Relaxed structures: Pt3Sn(111) on AlPO4(10−12) (berlinite structure)

The metal film is strained to fit the substrate, and the learned potential PET-MAD placed it. DFT then relaxed the substrate's upper half and the film's two nearest planes, with the rest of the film rigid.

The substrate's slab alone (18 Al, 72 O and 18 P atoms), relaxed in r2SCAN+rVV10:
108
Lattice="3.2694 -9.221 0 14.6382 0 0 0 0 29.3057" pbc="T T F"
O 16.19 -9.118 5.5
O 14.555 -4.508 5.5
O 7.607 -4.986 5.698
O 5.972 -0.375 5.698
O 11.266 -8.113 6.207
O 9.631 -3.502 6.207
O 4.038 -7.967 6.301
O 2.404 -3.357 6.301
O 14.127 -7.667 6.367
O 12.492 -3.057 6.367
P 15.042 -8.887 6.524
O 6.528 -7.723 6.532
P 13.408 -4.277 6.524
O 4.894 -3.112 6.532
Al 7.754 -8.949 6.578
O 12.474 -5.483 6.6
Al 6.12 -4.339 6.578
O 10.839 -0.872 6.6
O 5.075 -5.73 6.672
O 3.44 -1.119 6.672
Al 17.453 -9.068 6.848
P 10.171 -9.005 6.794
Al 15.818 -4.457 6.848
P 8.536 -4.394 6.794
P 5.172 -7.215 7.008
Al 12.533 -7.181 6.965
P 3.538 -2.605 7.008
Al 10.898 -2.571 6.965
O 9.066 -8.22 7.563
O 7.432 -3.61 7.563
O 9.191 -5.428 7.722
O 7.557 -0.817 7.722
O 15.962 -8.674 7.758
O 14.327 -4.064 7.758
O 16.611 -5.625 7.93
O 14.977 -1.015 7.93
O 4.978 -7.388 8.524
O 3.343 -2.778 8.524
O 12.116 -7.27 8.684
O 10.481 -2.659 8.684
Al 9.054 -5.771 9.461
P 16.375 -5.768 9.464
Al 7.42 -1.161 9.461
P 14.74 -1.158 9.464
O 12.875 -5.079 9.555
O 5.719 -4.921 9.564
O 11.241 -0.469 9.555
O 4.084 -0.31 9.564
O 8.105 -7.186 9.836
O 15.496 -6.988 9.752
O 6.471 -2.576 9.836
O 13.861 -2.377 9.752
O 17.279 -9.124 9.94
Al 4.72 -6.314 9.888
P 12.04 -6.318 9.888
O 15.644 -4.514 9.94
Al 3.085 -1.703 9.888
P 10.406 -1.707 9.888
O 9.73 -9.094 10.132
O 8.095 -4.484 10.132
O 3.081 -5.868 10.174
O 10.612 -5.875 10.187
O 1.446 -1.258 10.174
O 8.977 -1.264 10.187
P 8.303 -8.606 10.342
Al 15.658 -8.622 10.309
P 6.668 -3.996 10.342
Al 14.023 -4.011 10.309
O 12.627 -7.02 11.122
O 10.992 -2.41 11.122
O 5.204 -7.227 11.324
O 3.569 -2.616 11.324
O 7.911 -8.612 11.821
O 6.276 -4.001 11.821
O 15.292 -8.447 12.052
O 13.657 -3.837 12.052
O 15.609 -5.936 12.188
O 13.975 -1.325 12.188
O 10.526 -7.952 12.32
O 8.892 -3.341 12.32
Al 12.256 -7.667 12.735
Al 10.621 -3.057 12.735
P 4.945 -7.317 12.838
P 3.31 -2.707 12.838
P 15.179 -7.209 12.962
O 8.47 -5.823 13.039
P 13.544 -2.598 12.962
O 6.836 -1.212 13.039
O 4.145 -8.566 13.208
Al 7.962 -7.505 13.199
O 4.099 -6.102 13.238
Al 2.408 -5.681 13.242
O 2.51 -3.955 13.208
Al 6.327 -2.895 13.199
O 2.464 -1.491 13.238
Al 0.773 -1.071 13.242
P 10.308 -8.981 13.479
O 13.746 -7.162 13.503
P 8.673 -4.37 13.479
O 12.111 -2.552 13.503
O 6.265 -7.323 13.608
O 4.631 -2.713 13.608
O 11.721 -8.825 14.099
O 16.233 -7.103 14.096
O 10.086 -4.214 14.099
O 14.598 -2.492 14.096
O 9.079 -8.45 14.248
O 7.444 -3.839 14.248

The strained film alone (60 Pt and 20 Sn atoms), relaxed in r2SCAN+rVV10:
80
Lattice="3.2694 -9.221 0 14.6382 0 0 0 0 29.3057" pbc="T T F"
Sn 13.88 -8.544 16.084
Sn 4.443 -6.699 16.084
Sn 9.645 -4.855 16.084
Sn 14.846 -3.011 16.084
Sn 5.409 -1.167 16.084
Pt 6.557 -8.548 16.341
Pt 9.169 -7.621 16.34
Pt 16.478 -7.615 16.332
Pt 11.758 -6.704 16.341
Pt 7.041 -5.771 16.332
Pt 14.37 -5.777 16.34
Pt 2.321 -4.859 16.341
Pt 4.933 -3.933 16.34
Pt 12.243 -3.927 16.332
Pt 7.523 -3.015 16.341
Pt 2.806 -2.082 16.332
Pt 10.135 -2.088 16.34
Pt 12.724 -1.171 16.341
Pt 0.698 -0.244 16.34
Pt 8.007 -0.238 16.332
Sn 10.742 -7.946 18.591
Sn 15.943 -6.102 18.591
Sn 6.506 -4.257 18.591
Sn 11.708 -2.413 18.591
Sn 2.271 -0.569 18.591
Pt 8.144 -8.871 18.662
Pt 15.454 -8.863 18.657
Pt 3.424 -7.936 18.657
Pt 6.017 -7.019 18.657
Pt 13.345 -7.027 18.662
Pt 8.626 -6.092 18.657
Pt 3.908 -5.183 18.662
Pt 11.218 -5.175 18.657
Pt 13.827 -4.248 18.657
Pt 1.781 -3.33 18.657
Pt 9.11 -3.339 18.662
Pt 4.39 -2.404 18.657
Pt 6.983 -1.486 18.657
Pt 14.311 -1.494 18.662
Pt 9.592 -0.56 18.657
Pt 9.72 -9.189 20.995
Sn 17.039 -9.189 20.995
Pt 5.002 -8.267 20.995
Pt 12.321 -8.267 20.995
Sn 7.602 -7.345 20.995
Pt 14.922 -7.345 20.995
Pt 2.884 -6.423 20.995
Pt 10.203 -6.423 20.995
Pt 5.485 -5.5 20.995
Sn 12.804 -5.5 20.995
Pt 8.085 -4.578 20.995
Pt 15.405 -4.578 20.995
Sn 3.367 -3.656 20.995
Pt 10.686 -3.656 20.995
Pt 5.968 -2.734 20.995
Pt 13.287 -2.734 20.995
Pt 1.249 -1.812 20.995
Sn 8.569 -1.812 20.995
Pt 3.85 -0.89 20.995
Pt 11.169 -0.89 20.995
Pt 6.575 -8.574 23.31
Sn 13.894 -8.574 23.31
Pt 9.175 -7.652 23.31
Pt 16.494 -7.652 23.31
Sn 4.457 -6.73 23.31
Pt 11.776 -6.73 23.31
Pt 7.058 -5.808 23.31
Pt 14.377 -5.808 23.31
Pt 2.339 -4.886 23.31
Sn 9.658 -4.886 23.31
Pt 4.94 -3.964 23.31
Pt 12.259 -3.964 23.31
Pt 7.541 -3.041 23.31
Sn 14.86 -3.041 23.31
Pt 2.822 -2.119 23.31
Pt 10.141 -2.119 23.31
Sn 5.423 -1.197 23.31
Pt 12.742 -1.197 23.31
Pt 0.704 -0.275 23.31
Pt 8.024 -0.275 23.31
